Relaxed structures from a DFT study of an N vacancy near the interface of Si3N4 on the polar faces of GaN

They can include metastable forms and reference structures, such as a clean host or a free molecule. Learned potentials proposed many of the starting structures, and made any amorphous part.

A periodic cell (Ga75H21N145Si50, charge +1), relaxed in r2SCAN:
291
Lattice="11.4786 0 0 -0.4415 11.4701 0 -0.2932 -0.2245 23.9293" pbc="T T T"
H 7.203 10.313 0.028
N 10.181 1.191 0.468
N 0.001 6.576 0.574
N 9.173 4.368 0.684
N 1.698 0.4 0.839
N 6.995 1.948 0.791
N 6.135 4.976 0.772
N 3.049 5.745 0.843
N 2.167 8.826 0.826
N 10.543 9.602 0.783
N 4.33 11.076 0.805
N 3.827 2.679 0.881
N 0.75 3.51 0.876
N 8.301 7.334 0.928
N 5.261 8.059 0.88
N 7.419 10.386 1.012
Ga 8.742 2.468 1.259
Ga 9.238 10.94 1.322
Ga 0.409 1.628 1.399
Ga 5.696 3.156 1.412
Ga 10.935 4.831 1.44
Ga 4.739 6.246 1.413
Ga 1.775 6.998 1.358
Ga 10.124 7.817 1.363
Ga 0.842 10.153 1.386
Ga 6.55 0.266 1.477
Ga 3.373 0.868 1.484
Ga 2.573 4.065 1.48
Ga 7.849 5.544 1.466
Ga 3.916 9.316 1.488
Ga 6.996 8.597 1.551
N 8.795 2.498 3.27
N 10.96 4.819 3.348
N 1.688 7.078 3.339
N 10.1 7.838 3.313
N 9.219 10.927 3.294
N 6.538 0.196 3.414
N 3.474 0.938 3.418
N 0.358 1.725 3.355
N 5.656 3.257 3.365
N 2.566 3.998 3.411
N 7.873 5.542 3.38
N 4.808 6.311 3.375
N 3.909 9.357 3.403
N 0.813 10.112 3.356
N 6.998 8.606 3.453
Ga 1.682 0.437 3.994
Ga 10.085 1.228 3.989
Ga 7.012 1.998 3.966
Ga 3.902 2.734 4.024
Ga 0.801 3.502 4
Ga 9.204 4.261 3.989
Ga 6.099 5.028 4.016
Ga 3.02 5.802 3.982
Ga -0.056 6.594 4.01
Ga 8.345 7.33 4.014
Ga 5.228 8.077 4.049
Ga 2.121 8.851 4.01
Ga 10.528 9.639 3.97
Ga 7.457 10.418 4.003
Ga 4.348 11.149 4.053
N 10.085 1.236 5.945
N 7.004 2.004 5.93
N 0.808 3.528 5.947
N 9.21 4.289 5.935
N 3.02 5.816 5.939
N 8.337 7.353 5.949
N 10.521 9.656 5.922
N 7.451 10.423 5.949
N 1.686 0.469 5.953
N 3.903 2.762 5.969
N 6.112 5.047 5.956
N -0.072 6.593 5.951
N 5.227 8.104 5.98
N 2.129 8.882 5.955
N 4.346 11.17 5.989
Ga 6.563 0.223 6.587
Ga 3.45 0.983 6.594
Ga 0.374 1.751 6.598
Ga 8.761 2.508 6.578
Ga 5.671 3.263 6.589
Ga 2.575 4.038 6.593
Ga 10.976 4.803 6.585
Ga 7.878 5.568 6.563
Ga 4.779 6.312 6.59
Ga 1.707 7.091 6.575
Ga 10.095 7.886 6.584
Ga 7.003 8.636 6.565
Ga 3.896 9.383 6.589
Ga 0.803 10.161 6.591
Ga 9.211 10.925 6.592
N 6.554 0.23 8.548
N 3.454 1.008 8.539
N 8.76 2.532 8.526
N 5.667 3.275 8.541
N 10.988 4.822 8.537
N 7.871 5.597 8.503
N 4.781 6.317 8.536
N 1.708 7.103 8.513
N 10.095 7.925 8.53
N 6.998 8.655 8.507
N 3.898 9.389 8.525
N 9.206 10.942 8.547
N 0.381 1.774 8.557
N 2.577 4.052 8.553
N 0.806 10.179 8.55
Ga 9.202 4.334 9.116
Ga -0.066 6.634 9.122
Ga 8.327 7.385 9.123
Ga 5.238 8.109 9.112
Ga 2.128 8.883 9.147
Ga 4.319 11.183 9.134
Ga 1.704 0.492 9.201
Ga 10.091 1.261 9.161
Ga 6.998 2.019 9.169
Ga 3.897 2.785 9.201
Ga 0.832 3.55 9.226
Ga 6.12 5.057 9.156
Ga 3.011 5.833 9.194
Ga 10.532 9.702 9.233
Ga 7.441 10.425 9.171
N 9.199 4.387 11.041
N -0.083 6.687 11.045
N 8.327 7.42 11.047
N 5.247 8.089 11.047
N 1.714 0.51 11.145
N 10.08 1.29 11.096
N 7.007 2.025 11.142
N 6.126 5.049 11.119
N 2.133 8.872 11.085
N 7.429 10.433 11.146
N 4.282 11.157 11.071
N 3.901 2.809 11.16
N 0.835 3.583 11.234
N 3.002 5.858 11.153
N 10.53 9.773 11.248
Ga 10.961 4.917 11.637
Ga 3.916 9.342 11.617
Ga 6.481 0.214 11.662
Ga 8.8 2.605 11.675
Ga 5.67 3.275 11.739
Ga 7.87 5.657 11.707
Ga 4.792 6.321 11.725
Ga 10.07 7.949 11.738
Ga 6.98 8.63 11.712
Ga 3.467 1.005 11.83
Ga 0.366 1.757 11.81
Ga 1.651 7.113 11.764
Ga 0.898 10.196 11.809
Ga 9.143 11.048 11.809
Ga 2.616 4.101 11.912
H 3.64 1.145 13.393
H 0.291 1.524 13.354
N 6.192 0.137 13.511
N 9.087 2.977 13.52
N 10.814 5.278 13.574
N 8.068 5.766 13.633
N 6.924 8.311 13.621
N 4.014 8.824 13.608
N 1.518 10.043 13.64
N 4.977 6.219 13.655
N 1.358 7.283 13.709
N 9.931 7.867 13.651
N 2.994 4.321 13.81
N 9.144 0.053 13.861
N 5.638 3.253 13.888
H 4.237 9.775 13.945
H 0.011 4.614 13.985
H 6.607 3.561 14.055
Si 9.194 4.603 14.065
Si 8.332 7.418 14.156
Si 5.378 7.763 14.227
Si 2.306 8.611 14.219
Si -0.247 6.912 14.265
H 0.529 2.695 14.436
Si 4.58 4.74 14.372
H 9.406 10.981 14.408
Si 5.787 1.486 14.549
Si 7.082 11.264 14.525
Si 8.993 1.75 14.688
Si 0.911 10.703 15.025
N 0.591 3.465 15.11
N 7.403 1.456 15.252
Si 2.189 3.993 15.258
N 1.605 0.842 15.528
N 10.763 10.644 15.645
N 9.245 4.295 15.727
N 4.799 0.694 15.826
N 10.22 1.809 15.937
N 8.336 7.779 15.883
N 2.583 8.842 15.949
N 6.81 10.305 15.866
N 3.337 2.878 15.975
N -0.432 6.78 16.019
N 5.357 8.041 15.953
Si 10.677 3.453 16.149
N 4.739 4.94 16.149
Si 3.11 1.251 16.247
Si -0.007 0.738 16.353
H 9.052 5.051 16.372
N 1.965 5.392 16.367
Si 6.948 8.665 16.404
N 1.462 9.697 16.368
Si 4.139 9.069 16.777
Si 5.47 11.072 16.762
Si 9.728 7.535 16.895
Si 4.56 3.435 17.041
H 6.499 2.268 17.15
Si 3.451 5.567 17.126
Si -0.095 9.967 17.144
Si 0.477 5.778 17.176
N -0.373 4.199 17.597
N 5.73 2.473 17.795
H 6.734 6.019 17.84
N 2.753 1.296 17.927
N 10.411 8.831 17.881
N 0.112 0.137 18.002
N 6.981 0.217 18.145
N 9.334 6.376 18.093
N 7.097 8.875 18.108
H 2.25 0.508 18.318
N 3.468 4.061 18.31
N 3.861 6.534 18.441
H 8.888 1.925 18.491
N 0.579 6.66 18.673
Si 7.85 5.938 18.8
Si 3.706 8.199 18.854
Si 7.495 10.427 18.851
N 9.749 2.09 19.014
Si 2.656 2.627 18.984
Si 10.026 3.799 18.992
Si 5.993 1.266 19.142
N 8.287 4.337 19.293
Si 10.533 0.594 19.383
Si 10.512 6.417 19.382
N 9.117 10.629 19.428
Si 3.91 5.235 19.598
Si 10.2 9.22 19.584
Si 6.557 8.245 19.654
N 2.233 8.537 19.702
N 5.018 -0.035 19.894
N 1.223 2.85 19.948
N 4.901 8.377 20.033
N 10.819 4.854 20.083
Si 1.543 7.013 20.128
N 3.775 2.256 20.202
N 5.398 4.627 20.212
N 7.41 6.88 20.224
N 9.873 7.715 20.292
N 6.815 9.856 20.326
Si 7.107 3.914 20.442
N 2.367 5.479 20.381
N 2.167 0.199 20.521
N 6.479 2.298 20.462
N 0.045 9.752 20.614
Si 0.95 4.431 20.666
Si 1.792 9.928 20.7
Si 3.778 0.645 20.83
Si 4.961 9.948 20.811
Si 4.978 3.1 20.94
Si 1.153 1.468 21.094
H -0.336 10.57 21.109
N 11.028 0.832 21.157
Si 8.67 7.34 21.462
H 0.169 8.119 21.574
N 0.644 7.217 21.657
N 3.264 9.962 21.718
Si 7.376 10.1 21.945
N 8.433 0.264 22.167
N 7.34 4.243 22.162
N 8.238 8.706 22.344
N 0.648 4.713 22.361
N 9.486 5.969 22.364
N 5.645 10.236 22.417
H 7.624 0.791 22.515
N 4.13 0.945 22.486
Si 9.844 1.197 22.523
N 10.094 2.949 22.532
N 4.545 3.563 22.512
H 5.476 6.079 22.52
N 1.674 2.239 22.557
Si -0.244 6.136 22.714
Si 8.943 4.328 22.841
Si 5.784 4.703 22.962
Si 4.134 10.848 23.005
Si 3.411 2.363 23.103
Si 0.343 3.248 23.098
H 1.931 8.6 23.735
H 10.173 9.357 23.692
H 7.966 7.26 23.846
H 5.001 7.877 23.79

A periodic cell (Ga75H21N145Si50, charge -1, net moment 2 μB), relaxed in r2SCAN:
291
Lattice="11.4786 0 0 -0.4415 11.4701 0 -0.2932 -0.2245 23.9293" pbc="T T T"
H 7.2 10.31 0.03
N 10.184 1.178 0.462
N -0.002 6.564 0.56
N 9.161 4.36 0.666
N 1.699 0.387 0.847
N 6.991 1.936 0.792
N 6.131 4.966 0.762
N 3.045 5.735 0.843
N 2.165 8.814 0.826
N 10.543 9.592 0.78
N 4.335 11.047 0.826
N 3.821 2.671 0.885
N 0.741 3.504 0.871
N 8.297 7.327 0.92
N 5.259 8.045 0.88
N 7.42 10.376 1.014
Ga 8.74 2.457 1.254
Ga 9.239 10.934 1.322
Ga 0.407 1.619 1.393
Ga 5.692 3.147 1.406
Ga 10.923 4.823 1.43
Ga 4.738 6.231 1.41
Ga 1.767 6.985 1.353
Ga 10.124 7.805 1.356
Ga 0.841 10.141 1.389
Ga 6.551 0.255 1.485
Ga 3.378 0.855 1.484
Ga 2.566 4.054 1.475
Ga 7.844 5.535 1.456
Ga 6.994 8.587 1.55
Ga 3.913 9.294 1.501
N 8.793 2.493 3.268
N 10.957 4.812 3.343
N 1.686 7.07 3.336
N 10.1 7.831 3.309
N 9.219 10.92 3.295
N 6.538 0.189 3.42
N 3.475 0.93 3.42
N 0.358 1.718 3.353
N 5.654 3.251 3.363
N 2.563 3.991 3.41
N 7.871 5.538 3.373
N 4.807 6.303 3.374
N 3.907 9.345 3.412
N 0.813 10.103 3.359
N 6.996 8.599 3.453
Ga 1.682 0.43 3.994
Ga 10.084 1.224 3.987
Ga 7.013 1.994 3.969
Ga 3.901 2.728 4.023
Ga 0.797 3.497 3.999
Ga 9.202 4.256 3.988
Ga 6.099 5.021 4.016
Ga 3.018 5.795 3.981
Ga -0.058 6.586 4.007
Ga 8.346 7.323 4.012
Ga 2.118 8.841 4.015
Ga 10.526 9.631 3.972
Ga 7.459 10.412 4.007
Ga 5.228 8.067 4.054
Ga 4.348 11.141 4.057
N 10.088 1.233 5.946
N 7.005 2 5.934
N 0.81 3.524 5.949
N 9.212 4.287 5.937
N 3.023 5.811 5.94
N 8.339 7.349 5.95
N 10.524 9.652 5.926
N 1.69 0.466 5.955
N 3.905 2.759 5.97
N 6.114 5.043 5.957
N -0.068 6.588 5.951
N 5.23 8.099 5.985
N 2.132 8.877 5.96
N 7.453 10.419 5.954
N 4.348 11.166 5.993
Ga 6.565 0.22 6.591
Ga 3.453 0.981 6.598
Ga 0.376 1.748 6.6
Ga 8.763 2.506 6.579
Ga 5.673 3.259 6.592
Ga 2.577 4.035 6.597
Ga 10.979 4.8 6.587
Ga 7.881 5.565 6.566
Ga 4.781 6.308 6.594
Ga 1.709 7.087 6.579
Ga 10.098 7.882 6.586
Ga 7.007 8.633 6.57
Ga 3.899 9.379 6.594
Ga 0.806 10.158 6.595
Ga 9.214 10.922 6.595
N 3.458 1.009 8.545
N 8.764 2.533 8.529
N 5.67 3.276 8.546
N 10.995 4.823 8.541
N 7.875 5.598 8.507
N 4.784 6.317 8.541
N 1.714 7.103 8.518
N 10.101 7.925 8.533
N 7.002 8.656 8.513
N 3.902 9.39 8.532
N 6.557 0.231 8.553
N 0.386 1.775 8.562
N 2.581 4.053 8.558
N 0.812 10.18 8.556
N 9.211 10.944 8.552
Ga 9.208 4.336 9.118
Ga -0.06 6.635 9.126
Ga 8.333 7.386 9.126
Ga 5.242 8.109 9.118
Ga 4.323 11.185 9.142
Ga 1.708 0.493 9.207
Ga 10.095 1.263 9.165
Ga 7.003 2.02 9.173
Ga 3.901 2.786 9.21
Ga 0.838 3.55 9.235
Ga 6.124 5.057 9.161
Ga 3.015 5.831 9.203
Ga 2.132 8.884 9.154
Ga 10.537 9.703 9.238
Ga 7.446 10.427 9.176
N 9.208 4.394 11.043
N -0.071 6.692 11.049
N 8.338 7.424 11.049
N 10.087 1.295 11.101
N 7.016 2.029 11.145
N 6.135 5.05 11.122
N 5.255 8.093 11.053
N 2.142 8.876 11.093
N 4.288 11.161 11.079
N 1.72 0.513 11.151
N 3.907 2.813 11.168
N 0.845 3.586 11.244
N 3.01 5.859 11.161
N 7.436 10.439 11.152
N 10.538 9.778 11.255
Ga 10.973 4.92 11.642
Ga 3.924 9.347 11.627
Ga 6.488 0.22 11.67
Ga 8.807 2.612 11.676
Ga 5.678 3.276 11.747
Ga 7.877 5.662 11.709
Ga 4.801 6.323 11.731
Ga 10.082 7.953 11.742
Ga 6.991 8.636 11.712
Ga 3.473 1.011 11.838
Ga 0.372 1.761 11.818
Ga 1.662 7.117 11.774
Ga 0.904 10.2 11.816
Ga 9.151 11.054 11.82
Ga 2.623 4.105 11.94
H 3.639 1.147 13.4
H 0.295 1.527 13.361
N 6.199 0.149 13.518
N 9.095 2.994 13.519
N 10.829 5.287 13.576
N 8.082 5.781 13.633
N 6.94 8.321 13.618
N 4.024 8.832 13.619
N 1.521 10.058 13.648
N 5.002 6.221 13.654
N 1.37 7.299 13.715
N 9.949 7.873 13.655
N 3.003 4.334 13.826
N 9.15 0.076 13.868
N 5.648 3.25 13.877
H 0.023 4.619 13.997
H 4.253 9.781 13.957
H 6.615 3.554 14.053
Si 9.208 4.618 14.066
Si 8.348 7.431 14.156
Si 5.396 7.767 14.224
Si 2.312 8.629 14.232
Si -0.231 6.916 14.276
Si 4.6 4.732 14.377
H 9.415 11.009 14.42
H 0.559 2.714 14.451
Si 7.091 11.29 14.534
Si 5.786 1.498 14.562
Si 8.997 1.774 14.693
Si 0.913 10.738 15.026
N 0.603 3.492 15.114
N 7.408 1.48 15.251
Si 2.208 4.024 15.305
N 1.609 0.872 15.533
N 10.76 10.674 15.635
N 9.255 4.311 15.725
N 4.8 0.688 15.82
N 10.226 1.831 15.934
N 8.362 7.799 15.879
N 5.405 8.074 15.944
N 6.83 10.333 15.877
N 3.333 2.888 15.98
N -0.406 6.78 16.025
N 2.57 8.901 15.957
Si 10.691 3.473 16.147
N 4.76 4.967 16.128
Si 3.124 1.269 16.267
Si -0.002 0.765 16.351
H 9.06 5.063 16.374
N 2.013 5.389 16.399
Si 6.985 8.696 16.405
N 1.46 9.754 16.381
Si 3.574 6.156 16.684
Si 4.142 9.06 16.786
Si 5.462 11.077 16.766
Si 9.751 7.532 16.89
H 6.409 2.315 17.143
Si 4.445 3.543 17.108
Si -0.108 9.993 17.137
Si 0.535 5.769 17.183
N -0.368 4.2 17.602
N 5.645 2.502 17.794
H 6.73 6.041 17.822
N 2.776 1.219 17.948
N 10.408 8.844 17.868
N 0.096 0.151 17.996
N 9.329 6.377 18.081
N 7.106 8.891 18.108
N 6.956 0.234 18.15
H 2.275 0.409 18.285
N 3.378 3.924 18.391
N 3.869 6.511 18.37
H 8.844 1.925 18.548
N 0.565 6.674 18.669
Si 7.842 5.94 18.783
Si 3.719 8.15 18.855
Si 7.481 10.447 18.856
N 9.732 2.092 19.02
Si 2.651 2.541 19.027
Si 10.012 3.8 18.982
Si 5.942 1.288 19.128
N 8.265 4.337 19.274
Si 10.526 0.6 19.384
Si 10.507 6.41 19.368
N 9.11 10.634 19.421
Si 3.826 5.179 19.457
Si 6.559 8.245 19.646
Si 10.191 9.217 19.572
N 2.245 8.516 19.706
N 5.012 -0.049 19.911
N 1.193 2.802 19.964
N 4.908 8.369 20.033
N 10.806 4.849 20.075
Si 1.535 6.997 20.121
N 5.346 4.621 20.172
N 7.407 6.877 20.213
N 3.732 2.192 20.289
N 9.864 7.709 20.278
N 6.814 9.855 20.328
Si 7.053 3.927 20.407
N 2.342 5.471 20.358
N 6.448 2.302 20.453
N 2.158 0.163 20.557
Si 0.944 4.408 20.642
N 0.038 9.734 20.596
Si 1.789 9.898 20.699
Si 4.963 9.937 20.81
Si 3.774 0.591 20.883
Si 4.937 3.108 20.918
Si 1.145 1.442 21.112
H -0.335 10.558 21.089
N 11.018 0.804 21.163
Si 8.667 7.33 21.45
H 0.152 8.107 21.57
N 0.634 7.21 21.652
N 3.268 9.944 21.723
Si 7.374 10.088 21.947
N 7.322 4.248 22.137
N 8.424 0.252 22.169
N 0.64 4.695 22.345
N 8.239 8.694 22.338
N 9.478 5.959 22.352
N 5.645 10.207 22.426
H 7.612 0.786 22.499
N 4.12 0.904 22.538
Si 9.843 1.18 22.521
N 10.082 2.936 22.524
N 4.54 3.544 22.512
H 5.447 6.064 22.511
N 1.665 2.215 22.574
Si -0.248 6.12 22.699
Si 8.926 4.318 22.819
Si 5.771 4.691 22.948
Si 4.138 10.813 23.027
Si 3.409 2.343 23.102
Si 0.334 3.235 23.09
H 1.932 8.592 23.735
H 10.179 9.353 23.688
H 7.963 7.258 23.839
H 4.996 7.867 23.79

A periodic cell (Ga75H21N145Si50, charge -1), relaxed in r2SCAN:
291
Lattice="11.4786 0 0 -0.4415 11.4701 0 -0.2932 -0.2245 23.9293" pbc="T T T"
H 7.197 10.334 0.037
N 10.167 1.23 0.46
N 0.025 6.617 0.561
N 9.181 4.4 0.699
N 1.693 0.437 0.849
N 6.998 1.972 0.809
N 6.133 4.992 0.775
N 2.169 8.859 0.828
N 10.543 9.635 0.78
N 4.317 11.1 0.815
N 3.844 2.724 0.852
N 0.76 3.564 0.851
N 3.056 5.782 0.868
N 8.304 7.36 0.928
N 5.264 8.084 0.894
N 7.418 10.413 1.021
Ga 8.746 2.5 1.255
Ga 10.135 7.84 1.345
Ga 9.236 10.974 1.31
Ga 0.406 1.679 1.366
Ga 5.695 3.181 1.409
Ga 10.948 4.873 1.427
Ga 4.75 6.268 1.413
Ga 1.779 7.032 1.361
Ga 0.845 10.185 1.379
Ga 6.535 0.286 1.47
Ga 3.378 0.912 1.457
Ga 2.582 4.09 1.465
Ga 7.848 5.566 1.46
Ga 3.916 9.342 1.493
Ga 7 8.621 1.553
N 0.357 1.75 3.339
N 8.797 2.515 3.273
N 10.965 4.839 3.346
N 1.69 7.098 3.349
N 10.105 7.854 3.307
N 9.222 10.946 3.291
N 6.535 0.21 3.415
N 3.474 0.961 3.407
N 5.655 3.274 3.369
N 2.569 4.013 3.408
N 7.874 5.56 3.379
N 4.814 6.327 3.382
N 3.908 9.371 3.411
N 0.817 10.13 3.355
N 7.002 8.622 3.458
Ga 1.682 0.459 3.981
Ga 10.092 1.247 3.985
Ga 7.013 2.014 3.961
Ga 3.901 2.748 4.026
Ga 0.803 3.519 3.998
Ga 9.208 4.279 3.983
Ga 6.102 5.043 4.019
Ga 3.023 5.817 3.98
Ga -0.054 6.61 4.014
Ga 8.351 7.344 4.011
Ga 2.12 8.869 4.018
Ga 10.531 9.654 3.965
Ga 7.46 10.436 4
Ga 5.229 8.093 4.052
Ga 4.341 11.166 4.05
N 1.684 0.473 5.949
N 10.092 1.244 5.944
N 7.004 2.012 5.926
N 9.208 4.294 5.931
N 3.022 5.82 5.942
N 8.34 7.355 5.949
N 10.527 9.66 5.92
N 7.457 10.429 5.948
N 3.9 2.763 5.974
N 0.807 3.528 5.951
N 6.114 5.053 5.958
N -0.071 6.595 5.959
N 5.227 8.109 5.981
N 2.128 8.886 5.964
N 4.338 11.172 5.989
Ga 6.558 0.228 6.575
Ga 3.443 0.983 6.607
Ga 0.378 1.749 6.617
Ga 8.762 2.511 6.58
Ga 5.67 3.268 6.593
Ga 2.573 4.042 6.6
Ga 10.971 4.8 6.59
Ga 7.879 5.57 6.573
Ga 4.782 6.317 6.598
Ga 1.708 7.094 6.589
Ga 10.097 7.894 6.591
Ga 7.005 8.638 6.565
Ga 3.896 9.382 6.603
Ga 0.805 10.166 6.605
Ga 9.222 10.931 6.592
N 6.546 0.225 8.524
N 8.757 2.522 8.525
N 5.66 3.273 8.541
N 10.974 4.799 8.537
N 7.87 5.589 8.511
N 4.787 6.314 8.54
N 1.706 7.093 8.527
N 10.096 7.925 8.534
N 7 8.648 8.5
N 3.898 9.367 8.538
N 9.229 10.941 8.541
N 3.444 0.988 8.554
N 0.39 1.753 8.585
N 2.571 4.044 8.555
N 0.811 10.169 8.565
Ga 9.188 4.318 9.146
Ga -0.078 6.612 9.119
Ga 8.329 7.38 9.132
Ga 5.249 8.098 9.143
Ga 7.454 10.43 9.135
Ga 4.322 11.163 9.141
Ga 10.085 1.258 9.187
Ga 6.991 2.008 9.163
Ga 3.89 2.771 9.207
Ga 0.827 3.538 9.242
Ga 6.116 5.052 9.184
Ga 3.022 5.821 9.206
Ga 2.125 8.875 9.187
Ga 1.706 0.462 9.262
Ga 10.541 9.697 9.269
N -0.114 6.635 11.026
N 8.332 7.411 11.048
N 10.069 1.292 11.122
N 6.984 2 11.114
N 9.161 4.357 11.072
N 6.119 5.033 11.14
N 3.024 5.832 11.15
N 5.287 8.071 11.078
N 2.132 8.844 11.121
N 7.458 10.452 11.065
N 4.292 11.118 11.067
N 1.723 0.448 11.232
N 3.884 2.777 11.153
N 0.818 3.557 11.237
N 10.547 9.759 11.284
Ga 6.5 0.189 11.633
Ga 8.752 2.578 11.73
Ga 10.925 4.876 11.667
Ga 7.854 5.669 11.746
Ga 1.63 7.053 11.726
Ga 7.023 8.669 11.698
Ga 3.935 9.303 11.675
Ga 3.5 0.974 11.831
Ga 0.362 1.73 11.839
Ga 5.657 3.245 11.751
Ga 4.809 6.318 11.796
Ga 10.082 7.924 11.757
Ga 9.146 11.04 11.84
Ga 2.599 4.079 11.922
Ga 0.915 10.12 11.968
H 3.843 1.05 13.394
H 0.244 1.481 13.372
N 6.34 -0.017 13.486
N 8.804 2.924 13.605
N 10.692 5.153 13.591
N 1.285 7.06 13.612
N 3.932 8.748 13.563
N 7.306 8.815 13.591
N 8.024 5.893 13.667
N 4.957 6.119 13.703
N 10.01 7.831 13.653
N 5.603 3.109 13.8
N 2.935 4.224 13.797
N 9.063 -0.035 13.864
N 1.466 9.781 13.86
H 6.57 3.376 14.03
H -0.128 4.474 14.011
H 4.074 9.645 14.046
Si 9.027 4.589 14.119
Si 8.399 7.569 14.188
Si 7.12 10.442 14.205
Si -0.276 6.779 14.26
Si 2.25 8.283 14.288
H 0.406 2.581 14.431
Si 4.542 4.573 14.371
H 9.394 10.986 14.407
Si 5.727 1.273 14.481
Si 8.781 1.598 14.739
Si 4.653 7.488 14.661
N 0.509 3.327 15.124
Si 2.13 3.839 15.257
Si 0.914 10.437 15.281
N 7.212 1.503 15.475
N 1.611 0.632 15.589
N 3.141 7.581 15.581
N 10.689 10.553 15.692
N 4.831 0.515 15.82
N 3.318 2.685 15.833
N 9.163 4.283 15.773
N 10.107 1.727 15.907
N 8.384 7.859 15.912
N 6.887 10.338 15.915
N -0.44 6.73 16.014
N 4.71 4.754 16.105
N 5.503 7.944 16.082
Si 10.574 3.374 16.16
Si -0.06 0.688 16.312
Si 3.137 1.085 16.272
H 9.069 5.062 16.412
N 1.904 5.171 16.394
Si 6.968 8.701 16.495
Si 6.56 0.325 16.592
N 1.297 9.549 16.759
Si 9.755 7.552 16.913
Si 4.472 3.254 16.987
Si 3.983 8.013 17.043
Si 3.412 5.338 17.185
Si 0.465 5.696 17.154
Si -0.276 10.03 17.279
H 6.585 2.767 17.624
N 11.038 4.143 17.599
N 5.691 2.285 17.736
N 2.817 1.313 17.947
H 6.779 6.043 17.855
N -0.043 0.187 18.023
N 10.278 8.854 17.98
Si 2.62 9.661 18
N 9.373 6.382 18.096
N 3.942 6.629 18.12
N 3.466 3.96 18.203
N 7.066 8.835 18.194
N 7.12 0.282 18.268
H 2.771 0.389 18.406
N 0.597 6.673 18.605
H 8.784 1.998 18.684
Si 7.905 5.954 18.801
Si 7.451 10.366 18.947
Si 2.679 2.677 18.953
Si 10.058 3.82 19.045
N 9.697 2.127 19.114
Si 5.973 1.247 19.222
N 8.326 4.369 19.326
Si 10.454 0.616 19.425
Si 10.554 6.455 19.371
N 2.074 8.78 19.533
N 9.045 10.629 19.573
Si 6.504 8.131 19.719
Si 10.156 9.25 19.686
Si 4.22 6.254 19.815
N 5.059 -0.057 20.004
N 1.279 2.973 19.962
Si 1.58 7.204 19.989
N 10.899 4.914 20.083
N 3.773 2.297 20.206
N 5.41 4.901 20.173
N 7.494 6.85 20.249
N 4.886 7.935 20.243
N 2.538 5.788 20.326
N 9.917 7.716 20.335
N 6.387 2.486 20.398
N 6.668 9.754 20.359
Si 7.101 4.041 20.461
N 2.174 0.293 20.588
Si 1.109 4.602 20.617
N -0.032 9.856 20.711
Si 1.721 10.037 20.665
Si 3.809 0.72 20.842
Si 4.874 3.375 20.773
Si 4.81 9.728 20.857
Si 1.157 1.574 21.082
N 11.019 0.918 21.171
H -0.414 10.67 21.203
Si 8.702 7.342 21.477
N 0.694 7.321 21.622
H 0.185 8.206 21.577
N 3.19 9.899 21.741
Si 7.296 10.07 21.952
N 8.388 0.264 22.174
N 7.359 4.303 22.193
N 0.751 4.798 22.331
N 8.226 8.711 22.346
N 4.52 3.654 22.438
N 9.537 5.997 22.384
N 4.13 0.95 22.515
Si 9.825 1.242 22.502
N 10.113 3.012 22.541
N 5.573 10.132 22.459
H 7.592 0.793 22.551
N 1.69 2.298 22.563
H 5.505 6.134 22.575
Si -0.175 6.208 22.666
Si 8.967 4.378 22.85
Si 5.787 4.734 22.954
Si 4.093 10.837 22.998
Si 3.441 2.411 23.056
Si 0.379 3.331 23.058
H 1.937 8.629 23.735
H 10.178 9.39 23.687
H 7.962 7.298 23.845
H 5.007 7.918 23.803
